Relaxed structures: F-43m SiC(110) on C2/m Ga2O3(100)

4 cells of SiC(110) on 3 of Ga2O3(100), with [1-10] along [010]; the film is strained by +0.1% and −1.2% in the plane and +0.1% along its normal. The learned potential PET-MAD placed the film on the substrate, for up to three pairs of terminations. DFT then relaxed up to 6 Å on each side of the interface, with the rest of the substrate held and the rest of the film rigid, and the same atoms of each slab alone.

The strained slab of F-43m SiC(110) alone (48 C and 48 Si atoms), relaxed in r2SCAN+rVV10:
96
Lattice="3.0397 0 0 0 17.4209 0 0 0 30.24" pbc="T T F"
C 1.48 1.238 6.655
C 1.48 5.593 6.656
C 1.48 9.948 6.655
C 1.48 14.303 6.655
Si 3 0.374 6.89
Si 3 4.73 6.891
Si 3 9.085 6.89
Si 3 13.44 6.891
Si 1.48 2.343 8.136
Si 1.48 6.699 8.136
Si 1.48 11.054 8.136
Si 1.48 15.409 8.136
C 3 3.415 8.179
C 3 7.771 8.178
C 3 12.126 8.179
C 3 16.481 8.178
Si 3 0.177 9.744
C 1.48 1.273 9.727
Si 3 4.533 9.744
C 1.48 5.628 9.727
Si 3 8.888 9.743
C 1.48 9.983 9.727
Si 3 13.243 9.744
C 1.48 14.338 9.727
Si 1.479 2.344 11.266
C 2.999 3.439 11.271
Si 1.479 6.699 11.266
C 2.999 7.794 11.27
Si 1.479 11.054 11.266
C 2.999 12.149 11.271
Si 1.479 15.41 11.266
C 2.999 16.505 11.27
Si 3 0.17 12.809
C 1.48 1.264 12.809
Si 3 4.525 12.809
C 1.48 5.62 12.809
Si 3 8.88 12.809
C 1.48 9.975 12.809
Si 3 13.236 12.809
C 1.48 14.33 12.809
Si 1.48 2.348 14.349
C 3 3.442 14.35
Si 1.48 6.703 14.349
C 3 7.797 14.35
Si 1.48 11.058 14.349
C 3 12.152 14.35
Si 1.48 15.413 14.349
C 3 16.508 14.35
Si 3 0.17 15.889
C 1.48 1.264 15.89
Si 3 4.525 15.889
C 1.48 5.62 15.89
Si 3 8.88 15.889
C 1.48 9.975 15.89
Si 3 13.236 15.889
C 1.48 14.33 15.89
Si 1.48 2.348 17.43
C 3 3.442 17.43
Si 1.48 6.703 17.43
C 3 7.797 17.43
Si 1.48 11.058 17.43
C 3 12.152 17.43
Si 1.48 15.413 17.43
C 3 16.508 17.43
Si 3.001 0.167 18.968
C 1.481 1.26 18.964
Si 3.001 4.522 18.968
C 1.481 5.616 18.964
Si 3.001 8.878 18.968
C 1.481 9.971 18.964
Si 3.001 13.233 18.968
C 1.481 14.326 18.964
Si 1.48 2.351 20.483
C 3 3.446 20.51
Si 1.48 6.706 20.483
C 3 7.801 20.51
Si 1.48 11.061 20.483
C 3 12.156 20.51
Si 1.48 15.416 20.483
C 3 16.511 20.51
Si 2.998 0.168 22.091
C 1.478 1.238 22.051
Si 2.998 4.523 22.091
C 1.478 5.594 22.051
Si 2.998 8.879 22.091
C 1.478 9.949 22.051
Si 2.998 13.234 22.091
C 1.478 14.304 22.051
Si 1.476 2.571 23.324
Si 1.476 6.926 23.324
Si 1.476 11.281 23.324
Si 1.476 15.637 23.324
C 2.997 3.409 23.569
C 2.997 7.764 23.569
C 2.997 12.12 23.569
C 2.997 16.475 23.569
